Relaxed structures from a DFT study of interstitial He at the intrinsic stacking fault on (111) in AlN (F-43m)

They can include metastable forms, forms that only their symmetry keeps from distorting, and reference structures, such as a clean host or a free molecule. Many lattices were held, and may come from another functional. Learned potentials proposed many of the starting structures, and made any amorphous part.

A periodic cell with the fault and a point defect at one site (132 Al, 1 He and 132 N atoms), relaxed in r2SCAN:
265
Lattice="9.2651 -5.3492 0 0 10.6984 0 0 0 27.6933" pbc="T T T"
Al 4.632 -2.674 0.016
Al 7.721 -2.674 0.016
Al 0 0 0.016
Al 3.088 0 0.016
Al 6.176 0 0.016
Al 1.544 2.675 0.016
Al 4.632 2.675 0.016
Al 7.721 2.675 0.016
Al 0 5.349 0.016
Al 3.088 5.349 0.016
Al 6.177 5.349 0.016
Al 1.544 8.024 0.016
N 4.631 -2.674 1.91
N 7.72 -2.674 1.91
N -0.001 0 1.909
N 3.087 0 1.909
N 6.176 0 1.91
N 9.264 0 1.91
N 1.543 2.675 1.909
N 4.632 2.675 1.91
N 7.72 2.675 1.91
N 3.088 5.349 1.91
N 6.176 5.35 1.91
N 1.543 8.024 1.91
Al 6.176 -3.566 2.537
Al 1.543 -0.891 2.536
Al 4.631 -0.891 2.536
Al 7.72 -0.891 2.537
Al -0.001 1.783 2.536
Al 3.087 1.783 2.536
Al 6.176 1.784 2.537
Al 1.543 4.457 2.536
Al 4.632 4.458 2.537
Al 7.721 4.458 2.536
Al -0.001 7.132 2.537
Al 3.088 7.132 2.537
N 6.175 -3.565 4.431
N 9.264 -3.566 4.429
N 1.543 -0.891 4.429
N 4.63 -0.89 4.43
N 7.719 -0.891 4.431
N 3.087 1.783 4.429
N 6.176 1.784 4.43
N 1.543 4.456 4.43
N 4.632 4.458 4.431
N 7.721 4.459 4.43
N -0.001 7.132 4.431
N 3.087 7.132 4.431
Al 7.72 -4.456 5.056
Al 6.173 -1.781 5.057
Al 9.263 -1.783 5.056
Al 1.543 0.892 5.057
Al 4.631 0.893 5.056
Al 7.72 0.892 5.058
Al 3.088 3.566 5.056
Al 6.178 3.568 5.056
Al 1.543 6.239 5.056
Al 4.631 6.241 5.058
Al -0.001 8.915 5.056
Al 3.086 8.915 5.056
N 7.719 -4.454 6.949
N 6.17 -1.78 6.95
N 9.261 -1.783 6.949
N 1.543 0.892 6.95
N 4.633 0.895 6.949
N 3.09 3.566 6.949
N 6.181 3.57 6.95
N 1.543 6.235 6.95
N 0.001 8.913 6.949
N 3.085 8.913 6.949
N 7.72 0.892 6.952
N 4.631 6.241 6.952
Al 7.714 -2.671 7.57
Al 3.09 -0.001 7.575
Al 6.174 0.003 7.579
Al 9.263 -0.002 7.579
Al 1.543 2.677 7.575
Al 4.638 2.679 7.57
Al 7.723 2.675 7.579
Al 3.089 5.347 7.579
Al 9.262 5.349 7.575
Al 6.177 5.352 7.579
Al 1.543 8.017 7.57
Al 4.629 8.024 7.579
N 7.699 -2.662 9.465
N 3.1 -0.006 9.462
N 6.175 0.005 9.474
N 9.261 -0.003 9.474
N 1.544 2.688 9.462
N 4.654 2.687 9.465
N 7.725 2.674 9.474
N 3.091 5.346 9.474
N 9.253 5.343 9.462
N 6.177 5.354 9.474
N 1.544 7.999 9.465
N 4.628 8.023 9.474
Al 9.223 -3.542 10.084
Al 4.633 -0.892 10.101
Al 7.715 -0.884 10.104
Al 3.129 1.807 10.083
Al 6.186 1.784 10.104
Al 9.261 1.775 10.104
Al 1.544 4.459 10.101
Al 4.638 4.465 10.104
Al 7.72 4.458 10.101
Al 3.092 7.124 10.104
Al 6.167 7.134 10.104
Al 1.544 9.76 10.083
He 1.545 0.891 10.736
N 6.175 -3.565 11.997
N 9.253 -3.559 12.007
N 4.633 -0.892 11.998
N 7.719 -0.889 11.997
N 3.102 1.79 12.006
N 6.18 1.784 11.997
N 1.545 4.457 11.998
N 4.636 4.46 11.997
N 7.722 4.458 11.998
N 0 7.129 11.997
N 3.09 7.129 11.997
N 1.545 9.792 12.007
Al 7.719 -4.455 12.628
Al 6.176 -1.782 12.626
Al 9.262 -1.782 12.628
Al 4.636 0.894 12.628
Al 7.722 0.891 12.627
Al 3.092 3.568 12.628
Al 6.179 3.567 12.626
Al 1.545 6.239 12.626
Al 4.633 6.241 12.627
Al 0.001 8.912 12.628
Al 3.089 8.912 12.628
Al 1.545 0.892 12.674
N 3.091 -1.784 14.513
N 6.179 -1.784 14.51
N 1.545 0.891 14.535
N 4.635 0.89 14.513
N 7.722 0.891 14.51
N 0.001 3.567 14.513
N 3.09 3.567 14.513
N 6.177 3.566 14.51
N 1.545 6.241 14.51
N 4.634 6.24 14.51
N 7.721 6.24 14.513
N 0 8.914 14.513
Al 6.177 -3.566 15.129
Al 9.26 -3.563 15.135
Al 4.635 -0.892 15.13
Al 7.722 -0.891 15.129
Al 3.095 1.786 15.135
Al 6.179 1.783 15.129
Al 1.545 4.458 15.13
Al 4.634 4.458 15.129
Al 7.721 4.457 15.13
Al 0.001 7.131 15.129
Al 3.09 7.131 15.129
Al 1.545 9.8 15.135
N 6.178 -3.566 17.013
N 4.634 -0.892 17.014
N 7.722 -0.892 17.013
N 0 1.784 17.017
N 3.091 1.784 17.017
N 6.179 1.783 17.013
N 1.546 4.458 17.014
N 4.634 4.458 17.013
N 7.722 4.457 17.014
N 0.001 7.131 17.013
N 3.09 7.131 17.013
N 1.546 9.805 17.017
Al 7.721 -4.458 17.631
Al 3.091 -1.784 17.631
Al 6.178 -1.783 17.63
Al 1.546 0.891 17.63
Al 4.635 0.891 17.631
Al 7.722 0.891 17.63
Al 0.001 3.567 17.631
Al 3.09 3.567 17.631
Al 6.178 3.566 17.63
Al 1.546 6.24 17.63
Al 4.634 6.24 17.63
Al 0.001 8.914 17.631
N 7.722 -4.458 19.524
N 3.09 -1.784 19.524
N 6.178 -1.784 19.524
N 1.545 0.891 19.524
N 4.634 0.891 19.524
N 7.722 0.891 19.524
N 0.001 3.566 19.524
N 3.09 3.566 19.524
N 6.178 3.566 19.524
N 1.545 6.241 19.524
N 4.634 6.24 19.524
N 0.001 8.915 19.524
Al 4.634 -2.675 20.151
Al 7.722 -2.675 20.151
Al 0.001 0 20.151
Al 3.09 0 20.151
Al 6.178 -0.001 20.151
Al 1.545 2.674 20.151
Al 4.634 2.674 20.151
Al 7.722 2.674 20.151
Al 0.001 5.349 20.151
Al 3.09 5.349 20.151
Al 6.178 5.349 20.151
Al 1.545 8.024 20.151
N 4.633 -2.675 22.044
N 7.722 -2.675 22.044
N 0.001 0 22.044
N 3.089 0 22.044
N 6.177 0 22.044
N 1.545 2.675 22.044
N 4.633 2.674 22.044
N 7.722 2.674 22.044
N 0.001 5.349 22.044
N 3.089 5.349 22.044
N 6.177 5.349 22.044
N 1.545 8.024 22.044
Al 6.178 -3.566 22.671
Al 1.545 -0.892 22.671
Al 4.633 -0.892 22.671
Al 7.722 -0.892 22.671
Al 0.001 1.783 22.671
Al 3.089 1.783 22.671
Al 6.177 1.783 22.671
Al 1.545 4.458 22.671
Al 4.633 4.458 22.671
Al 7.722 4.458 22.671
Al 0.001 7.132 22.671
Al 3.089 7.132 22.671
N 6.177 -3.566 24.564
N 1.544 -0.891 24.564
N 4.633 -0.891 24.564
N 7.721 -0.891 24.564
N 0 1.783 24.564
N 3.088 1.783 24.564
N 6.177 1.783 24.564
N 1.544 4.458 24.564
N 4.633 4.458 24.564
N 7.721 4.458 24.564
N 0 7.132 24.564
N 3.088 7.132 24.564
Al 7.721 -4.457 25.19
Al 3.088 -1.783 25.19
Al 6.177 -1.783 25.19
Al 1.544 0.892 25.19
Al 4.633 0.892 25.19
Al 7.721 0.892 25.19
Al 0 3.566 25.19
Al 3.088 3.566 25.19
Al 6.177 3.566 25.19
Al 1.544 6.241 25.19
Al 4.633 6.241 25.19
Al 0 8.916 25.19
N 7.721 -4.457 27.083
N 3.088 -1.783 27.083
N 6.176 -1.783 27.083
N 1.544 0.892 27.083
N 4.632 0.892 27.083
N 7.721 0.892 27.083
N 0 3.566 27.083
N 3.088 3.566 27.083
N 6.176 3.566 27.083
N 1.544 6.241 27.083
N 4.632 6.241 27.083
N 0 8.915 27.083

A periodic cell with the fault and a point defect at one site (132 Al, 1 He and 132 N atoms), relaxed in r2SCAN:
265
Lattice="9.2651 -5.3492 0 0 10.6984 0 0 0 27.6933" pbc="T T T"
Al 7.716 -2.672 0.005
Al 3.092 -0.002 0.011
Al 6.176 0.002 0.014
Al 1.546 2.676 0.011
Al 4.64 2.677 0.005
Al 7.725 2.674 0.014
Al 0 5.346 0.014
Al 3.091 5.346 0.014
Al 9.264 5.347 0.011
Al 6.179 5.351 0.014
Al 1.545 8.016 0.006
Al 4.631 8.023 0.014
N 7.7 -2.662 1.9
N 3.101 -0.007 1.898
N 6.177 0.004 1.909
N 9.263 -0.003 1.909
N 1.545 2.688 1.898
N 4.655 2.687 1.9
N 7.726 2.673 1.909
N 3.093 5.346 1.909
N 9.255 5.342 1.898
N 6.179 5.353 1.909
N 1.545 7.999 1.901
N 4.629 8.022 1.909
Al 9.225 -3.542 2.519
Al 4.634 -0.892 2.536
Al 7.716 -0.884 2.539
Al 3.131 1.807 2.519
Al 6.187 1.784 2.539
Al 9.262 1.774 2.539
Al 1.545 4.458 2.536
Al 4.639 4.465 2.539
Al 7.721 4.457 2.536
Al 3.093 7.124 2.539
Al 6.168 7.133 2.539
Al 1.545 9.76 2.52
He 1.545 0.891 3.174
N 6.175 -3.565 4.432
N 9.253 -3.558 4.443
N 4.634 -0.891 4.433
N 7.72 -0.889 4.432
N 3.102 1.791 4.443
N 6.18 1.784 4.432
N 1.545 4.459 4.433
N 4.635 4.46 4.432
N 7.722 4.458 4.433
N 0 7.13 4.433
N 3.09 7.13 4.433
N 1.545 9.792 4.444
Al 7.719 -4.456 5.063
Al 6.177 -1.782 5.06
Al 9.263 -1.781 5.063
Al 1.545 0.892 5.112
Al 4.636 0.894 5.063
Al 7.722 0.892 5.062
Al 3.092 3.568 5.063
Al 6.178 3.567 5.06
Al 1.545 6.24 5.061
Al 4.633 6.241 5.062
Al 0.001 8.913 5.063
Al 3.089 8.913 5.063
N 3.091 -1.782 6.959
N 6.179 -1.783 6.955
N 1.545 0.893 6.984
N 4.634 0.891 6.959
N 7.721 0.892 6.956
N 0.001 3.569 6.959
N 3.088 3.569 6.959
N 6.175 3.566 6.955
N 9.263 3.567 6.959
N 1.544 6.243 6.955
N 4.633 6.242 6.956
N 7.72 6.24 6.959
Al 4.635 -2.674 7.584
Al 7.722 -2.674 7.583
Al 3.095 -0.003 7.594
Al 6.178 -0.001 7.584
Al 1.544 2.682 7.594
Al 4.632 2.675 7.583
Al 7.719 2.675 7.584
Al 6.176 5.349 7.584
Al 9.26 5.347 7.593
Al 0.001 5.352 7.584
Al 3.088 5.352 7.584
Al 1.544 8.026 7.583
N 4.634 -2.674 9.479
N 7.721 -2.674 9.479
N 3.09 0 9.485
N 6.177 0 9.479
N 1.544 2.677 9.485
N 4.632 2.675 9.479
N 7.719 2.675 9.479
N 6.176 5.349 9.479
N 9.263 5.349 9.485
N 0 5.351 9.479
N 3.088 5.351 9.479
N 1.544 8.025 9.479
Al 6.177 -3.566 10.106
Al 1.544 -0.891 10.109
Al 4.634 -0.892 10.109
Al 7.722 -0.891 10.106
Al -0.001 1.784 10.109
Al 3.089 1.784 10.109
Al 6.176 1.783 10.106
Al 1.544 4.461 10.109
Al 4.631 4.458 10.106
Al 7.719 4.457 10.109
Al -0.001 7.134 10.106
Al 3.088 7.134 10.106
N 6.176 -3.566 12
N 1.543 -0.891 12.002
N 4.633 -0.891 12.002
N 7.721 -0.891 12
N -0.001 1.784 12.002
N 3.088 1.784 12.002
N 6.176 1.783 12
N 9.264 1.784 12
N 1.543 4.459 12.002
N 4.631 4.458 12
N 7.719 4.458 12.002
N 3.088 7.133 12
Al 7.72 -4.457 12.628
Al 3.088 -1.782 12.628
Al 6.177 -1.783 12.627
Al 1.544 0.892 12.628
Al 4.632 0.892 12.628
Al 7.72 0.892 12.627
Al -0.001 3.567 12.628
Al 3.087 3.567 12.628
Al 6.175 3.566 12.627
Al 9.264 3.567 12.628
Al 1.543 6.242 12.627
Al 4.632 6.241 12.627
N 7.72 -4.458 14.511
N 3.088 -1.783 14.511
N 6.176 -1.783 14.511
N 1.543 0.892 14.511
N 4.632 0.891 14.511
N 7.72 0.892 14.51
N -0.001 3.566 14.511
N 3.087 3.566 14.511
N 6.176 3.566 14.511
N 9.264 3.566 14.511
N 1.543 6.241 14.511
N 4.632 6.241 14.51
Al 6.176 -3.566 15.127
Al 9.264 -3.566 15.128
Al 1.543 -0.892 15.128
Al 4.632 -0.892 15.127
Al 7.72 -0.891 15.128
Al 3.088 1.783 15.127
Al 6.176 1.783 15.127
Al 9.264 1.783 15.128
Al 1.543 4.458 15.127
Al 4.632 4.458 15.127
Al 7.72 4.458 15.127
Al 3.088 7.132 15.128
N 6.176 -3.567 17.011
N 1.544 -0.892 17.011
N 4.632 -0.892 17.011
N 7.72 -0.892 17.011
N 0 1.783 17.011
N 3.088 1.783 17.011
N 6.176 1.783 17.011
N 1.544 4.457 17.011
N 4.632 4.457 17.011
N 7.72 4.457 17.011
N 0 7.132 17.011
N 3.088 7.132 17.011
Al 7.72 -4.458 17.627
Al 3.088 -1.784 17.627
Al 6.176 -1.784 17.627
Al 1.544 0.891 17.627
Al 4.632 0.891 17.627
Al 7.72 0.891 17.627
Al 0 3.566 17.627
Al 3.088 3.566 17.627
Al 6.176 3.566 17.627
Al 1.544 6.24 17.627
Al 4.632 6.24 17.627
Al 0 8.915 17.627
N 6.177 -1.784 19.52
N 1.544 0.89 19.52
N 4.633 0.89 19.52
N 7.721 0.89 19.52
N 0 3.565 19.52
N 3.088 3.565 19.52
N 6.177 3.565 19.52
N 1.544 6.239 19.521
N 4.633 6.24 19.52
N 7.721 6.24 19.52
N 0 8.914 19.52
N 3.088 8.914 19.52
Al 7.721 -2.676 20.147
Al 3.088 -0.001 20.146
Al 6.177 -0.001 20.147
Al 1.544 2.673 20.146
Al 4.633 2.673 20.147
Al 7.721 2.673 20.147
Al 0 5.348 20.147
Al 3.089 5.348 20.147
Al 6.177 5.348 20.147
Al 1.544 8.023 20.147
Al 4.633 8.023 20.147
Al 0 10.697 20.146
N 7.721 -2.676 22.04
N 0.001 -0.002 22.039
N 3.089 -0.002 22.039
N 6.177 -0.001 22.04
N 1.545 2.673 22.039
N 4.633 2.673 22.04
N 7.722 2.673 22.04
N 0.001 5.347 22.04
N 3.089 5.347 22.04
N 6.178 5.348 22.04
N 1.545 8.022 22.04
N 4.633 8.022 22.04
Al 6.177 -3.567 22.667
Al 4.633 -0.893 22.666
Al 7.721 -0.893 22.667
Al 0.001 1.781 22.666
Al 3.089 1.781 22.666
Al 6.178 1.782 22.667
Al 1.545 4.455 22.666
Al 4.634 4.456 22.667
Al 7.722 4.456 22.666
Al 0.001 7.13 22.667
Al 3.089 7.13 22.667
Al 1.545 9.805 22.666
N 6.177 -3.567 24.56
N 1.545 -0.893 24.559
N 4.632 -0.892 24.559
N 7.721 -0.893 24.56
N 0.001 1.782 24.559
N 3.09 1.782 24.559
N 6.179 1.782 24.56
N 1.545 4.455 24.559
N 4.635 4.457 24.56
N 7.724 4.457 24.559
N 0.001 7.13 24.56
N 3.089 7.13 24.56
Al 7.722 -4.458 25.185
Al 6.176 -1.783 25.186
Al 1.546 0.89 25.187
Al 4.634 0.891 25.185
Al 7.722 0.89 25.188
Al 0 3.564 25.185
Al 3.091 3.564 25.185
Al 6.18 3.566 25.186
Al 1.545 6.237 25.186
Al 4.634 6.239 25.188
Al 0.002 8.913 25.185
Al 3.089 8.913 25.186
N 7.721 -4.455 27.078
N 6.173 -1.781 27.079
N 9.263 -1.784 27.078
N 1.545 0.891 27.079
N 4.635 0.894 27.078
N 7.722 0.891 27.082
N 3.093 3.565 27.078
N 6.184 3.569 27.079
N 1.545 6.234 27.079
N 4.634 6.24 27.082
N 0.003 8.912 27.078
N 3.088 8.912 27.078

A periodic cell with the fault and a point defect at one site (132 Al, 1 He and 132 N atoms), relaxed in r2SCAN:
265
Lattice="9.2651 -5.3492 0 0 10.6984 0 0 0 27.6933" pbc="T T T"
Al 4.633 -2.674 0.018
Al 7.721 -2.674 0.017
Al 0 0.001 0.017
Al 3.089 0.001 0.017
Al 6.177 0.001 0.018
Al 1.545 2.675 0.017
Al 4.633 2.676 0.018
Al 7.721 2.675 0.018
Al 0 5.35 0.017
Al 3.089 5.35 0.018
Al 6.177 5.35 0.018
Al 1.545 8.024 0.018
N 4.633 -2.674 1.911
N 7.721 -2.674 1.911
N 0 0 1.911
N 3.088 0 1.911
N 6.177 0 1.911
N 1.544 2.675 1.911
N 4.632 2.675 1.911
N 7.721 2.675 1.911
N 0 5.349 1.911
N 3.088 5.349 1.911
N 6.177 5.35 1.911
N 1.544 8.024 1.911
Al 6.177 -3.566 2.538
Al 1.544 -0.891 2.538
Al 4.632 -0.891 2.538
Al 7.721 -0.891 2.538
Al 0 1.783 2.538
Al 3.088 1.783 2.538
Al 6.177 1.783 2.538
Al 1.544 4.458 2.538
Al 4.633 4.458 2.538
Al 7.721 4.458 2.538
Al 0 7.132 2.538
Al 3.088 7.132 2.538
N 6.177 -3.566 4.432
N 1.544 -0.892 4.432
N 4.632 -0.892 4.432
N 7.72 -0.891 4.432
N 0 1.783 4.431
N 3.088 1.783 4.431
N 6.176 1.783 4.432
N 1.544 4.457 4.431
N 4.632 4.458 4.432
N 7.721 4.458 4.432
N 0 7.132 4.432
N 3.088 7.132 4.432
Al 7.721 -4.458 5.058
Al 3.088 -1.784 5.059
Al 6.176 -1.783 5.059
Al 1.544 0.891 5.058
Al 4.632 0.892 5.058
Al 7.72 0.891 5.059
Al 0 3.566 5.058
Al 3.088 3.566 5.058
Al 6.177 3.566 5.059
Al 1.544 6.24 5.058
Al 4.633 6.241 5.059
Al 0 8.915 5.059
N 7.722 -4.458 6.951
N 6.176 -1.783 6.952
N 1.544 0.891 6.951
N 4.631 0.892 6.951
N 7.72 0.891 6.952
N 0 3.565 6.951
N 3.088 3.566 6.951
N 6.177 3.566 6.952
N 1.544 6.239 6.951
N 4.633 6.24 6.952
N 0 8.914 6.952
N 3.088 8.914 6.952
Al 4.632 -2.675 7.579
Al 7.72 -2.675 7.577
Al 0 -0.001 7.577
Al 3.087 -0.001 7.577
Al 6.175 0 7.577
Al 9.264 -0.001 7.577
Al 1.544 2.674 7.578
Al 4.632 2.675 7.577
Al 7.72 2.674 7.579
Al 3.089 5.348 7.577
Al 6.178 5.35 7.577
Al 1.544 8.021 7.577
N 7.72 -2.673 9.47
N 3.087 -0.003 9.47
N 6.172 0.001 9.471
N 9.262 -0.001 9.47
N 1.544 2.674 9.471
N 4.633 2.676 9.47
N 7.72 2.674 9.474
N 3.091 5.348 9.47
N 6.181 5.351 9.471
N 1.544 8.018 9.471
N 4.632 8.023 9.474
N 0.001 10.695 9.47
Al 6.178 -3.565 10.101
Al 9.263 -3.568 10.098
Al 4.63 -0.893 10.101
Al 7.716 -0.89 10.093
Al 3.09 1.781 10.098
Al 6.175 1.784 10.101
Al 9.264 1.78 10.101
Al 1.544 4.459 10.098
Al 4.637 4.46 10.092
Al 7.723 4.457 10.101
Al 3.089 7.129 10.101
Al 1.544 9.8 10.092
N 6.177 -3.564 11.996
N 9.255 -3.573 11.986
N 4.629 -0.894 11.996
N 7.703 -0.883 11.987
N 3.098 1.776 11.986
N 6.176 1.785 11.996
N 9.262 1.779 11.996
N 1.544 4.468 11.987
N 4.65 4.466 11.987
N 7.724 4.455 11.996
N 3.091 7.128 11.996
N 1.544 9.785 11.987
Al 6.17 -1.783 12.625
Al 9.232 -1.765 12.608
Al 1.544 0.852 12.608
Al 4.633 0.889 12.621
Al 7.716 0.896 12.625
Al 3.121 3.584 12.607
Al 6.184 3.566 12.625
Al 9.263 3.558 12.625
Al 1.544 6.24 12.621
Al 4.637 6.245 12.625
Al 7.72 6.239 12.621
Al 3.091 8.907 12.625
He 1.544 2.673 13.373
N 6.174 -1.783 14.509
N 9.245 -1.773 14.517
N 1.545 0.867 14.517
N 4.637 0.888 14.509
N 7.719 0.892 14.509
N 3.109 3.576 14.517
N 6.181 3.566 14.509
N 1.545 6.243 14.509
N 4.636 6.242 14.509
N 7.718 6.237 14.509
N 0 8.91 14.509
N 3.089 8.91 14.509
Al 6.178 -3.565 15.128
Al 9.256 -3.573 15.136
Al 4.631 -0.894 15.128
Al 7.713 -0.888 15.135
Al 3.098 1.776 15.136
Al 6.177 1.784 15.128
Al 9.264 1.78 15.128
Al 1.545 4.467 15.136
Al 4.642 4.462 15.134
Al 7.724 4.456 15.128
Al 3.091 7.13 15.128
Al 1.545 9.795 15.134
N 6.178 -3.566 17.013
N 4.632 -0.892 17.013
N 7.718 -0.89 17.018
N 0 1.782 17.016
N 3.09 1.782 17.016
N 6.177 1.784 17.013
N 1.545 4.458 17.016
N 4.638 4.459 17.018
N 7.723 4.457 17.013
N 0 7.13 17.013
N 3.09 7.13 17.013
N 1.545 9.801 17.018
Al 6.176 -1.783 17.632
Al 9.264 -1.783 17.63
Al 1.545 0.888 17.63
Al 4.635 0.89 17.632
Al 7.72 0.892 17.632
Al 3.092 3.567 17.63
Al 6.18 3.566 17.632
Al 1.545 6.241 17.632
Al 4.635 6.241 17.632
Al 7.721 6.239 17.632
Al 0.001 8.913 17.632
Al 3.09 8.913 17.632
N 7.722 -4.458 19.525
N 3.09 -1.784 19.525
N 6.177 -1.783 19.525
N 1.546 0.891 19.524
N 4.634 0.891 19.525
N 7.722 0.892 19.525
N 0.001 3.566 19.524
N 3.09 3.566 19.524
N 6.179 3.566 19.525
N 1.546 6.241 19.525
N 4.634 6.241 19.525
N 0.001 8.915 19.525
Al 4.634 -2.675 20.153
Al 7.722 -2.674 20.151
Al 0.001 0 20.151
Al 3.09 0 20.151
Al 6.178 0 20.152
Al 1.546 2.675 20.15
Al 4.634 2.675 20.151
Al 7.722 2.675 20.153
Al 0.001 5.349 20.151
Al 3.09 5.349 20.151
Al 6.178 5.349 20.152
Al 1.546 8.024 20.152
N 4.634 -2.674 22.046
N 7.722 -2.674 22.045
N 0.001 0.001 22.045
N 3.09 0.001 22.045
N 6.178 0.001 22.045
N 1.545 2.675 22.044
N 4.634 2.675 22.045
N 7.722 2.675 22.046
N 0.001 5.35 22.045
N 3.09 5.35 22.045
N 6.178 5.35 22.045
N 1.545 8.025 22.045
Al 6.178 -3.565 22.672
Al 1.545 -0.891 22.672
Al 4.634 -0.891 22.672
Al 7.722 -0.891 22.672
Al 0.001 1.784 22.672
Al 3.089 1.784 22.672
Al 6.178 1.784 22.672
Al 1.545 4.458 22.672
Al 4.634 4.458 22.672
Al 7.722 4.458 22.672
Al 0.001 7.133 22.672
Al 3.09 7.133 22.672
N 6.178 -3.565 24.566
N 1.545 -0.89 24.565
N 4.634 -0.89 24.566
N 7.722 -0.89 24.565
N 0.001 1.784 24.565
N 3.089 1.784 24.565
N 6.178 1.784 24.565
N 1.545 4.459 24.565
N 4.634 4.459 24.565
N 7.722 4.459 24.565
N 0.001 7.133 24.565
N 3.089 7.133 24.565
Al 7.722 -4.456 25.192
Al 3.089 -1.782 25.192
Al 6.178 -1.782 25.192
Al 1.545 0.893 25.191
Al 4.633 0.893 25.192
Al 7.722 0.893 25.191
Al 0.001 3.567 25.191
Al 3.089 3.567 25.191
Al 6.178 3.568 25.191
Al 1.545 6.242 25.192
Al 4.634 6.242 25.192
Al 0.001 8.917 25.191
N 7.721 -4.457 27.085
N 3.089 -1.782 27.085
N 6.177 -1.782 27.085
N 1.545 0.892 27.084
N 4.633 0.892 27.085
N 7.721 0.892 27.084
N 0 3.567 27.084
N 3.089 3.567 27.084
N 6.177 3.567 27.084
N 1.545 6.241 27.085
N 4.633 6.242 27.085
N 0 8.916 27.085
